Relaxed crystal structures

LiMn4(PO4)3 (Pnma), relaxed in r2SCAN+U:
{"group": "Pnma", "cell": {"a": 6.42, "b": 14.5, "c": 9.884}, "sites": [["Li", "4c", 0.081, 0.25, 0.2351], ["Mn", "8d", 0.1459, 0.5974, 0.9397], ["Mn", "8d", 0.1571, 0.6064, 0.3382], ["P", "4c", 0.0089, 0.25, 0.9082], ["P", "8d", 0.1499, 0.5717, 0.633], ["O", "4c", 0.2458, 0.25, 0.8836], ["O", "4c", 0.4556, 0.25, 0.4401], ["O", "8d", 0.0308, 0.0999, 0.461], ["O", "8d", 0.0864, 0.6606, 0.148], ["O", "8d", 0.0998, 0.0145, 0.72], ["O", "8d", 0.1706, 0.0508, 0.0305], ["O", "8d", 0.2082, 0.6484, 0.7319]]}

Mn2SiO4 (Pnma), relaxed in r2SCAN+U:
{"group": "Pbnm", "cell": {"a": 4.903, "b": 10.587, "c": 6.272}, "sites": [["Mn", "4a", 0, 0, 0], ["Mn", "4c", 0.9862, 0.281, 0.25], ["Si", "4c", 0.427, 0.0966, 0.25], ["O", "4c", 0.7576, 0.0937, 0.25], ["O", "4c", 0.2104, 0.4533, 0.25], ["O", "8d", 0.2867, 0.164, 0.0415]]}

Mn3Al2Si3O12 (Ia-3d), relaxed in r2SCAN+U:
{"group": "Ia-3d", "cell": {"a": 11.623}, "sites": [["Mn", "24c", 0.125, 0, 0.25], ["Al", "16a", 0, 0, 0], ["Si", "24d", 0.375, 0, 0.25], ["O", "96h", 0.0352, 0.0475, 0.6522]]}

MnAlBO4 (Pnma), relaxed in r2SCAN+U:
{"group": "Pbnm", "cell": {"a": 4.345, "b": 10.355, "c": 5.787}, "sites": [["Al", "4a", 0, 0, 0], ["Mn", "4c", 0.978, 0.2774, 0.25], ["B", "4c", 0.4065, 0.0816, 0.25], ["O", "4c", 0.7353, 0.0733, 0.25], ["O", "4c", 0.2637, 0.4461, 0.25], ["O", "8d", 0.2643, 0.1411, 0.0431]]}

Mg3MnO4 (Pm-3m), relaxed in r2SCAN+U:
{"group": "Pm-3m", "cell": {"a": 4.285}, "sites": [["Mn", "1a", 0, 0, 0], ["Mg", "3c", 0, 0.5, 0.5], ["O", "1b", 0.5, 0.5, 0.5], ["O", "3d", 0.5, 0, 0]]}

Mg4MnO5 (I4/m), relaxed in r2SCAN+U:
{"group": "I4/m", "cell": {"a": 6.742, "c": 4.259}, "sites": [["Mn", "2a", 0, 0, 0], ["Mg", "8h", 0.1987, 0.3981, 0], ["O", "2b", 0, 0, 0.5], ["O", "8h", 0.3086, 0.1058, 0]]}

Li3Mn2Al3O8 (R-3m), relaxed in r2SCAN+U:
{"group": "R-3m", "cell": {"a": 5.829, "c": 14.764}, "sites": [["Mn", "3a", 0, 0, 0], ["Mn", "3b", 0, 0, 0.5], ["Al", "9e", 0.5, 0, 0], ["Li", "9d", 0.5, 0, 0.5], ["O", "6c", 0, 0, 0.2616], ["O", "18h", 0.4881, 0.5119, 0.2623]]}

Ni3MnO4 (Pm-3m), relaxed in r2SCAN+U:
{"group": "Pm-3m", "cell": {"a": 4.253}, "sites": [["Mn", "1a", 0, 0, 0], ["Ni", "3c", 0, 0.5, 0.5], ["O", "1b", 0.5, 0.5, 0.5], ["O", "3d", 0.5, 0, 0]]}
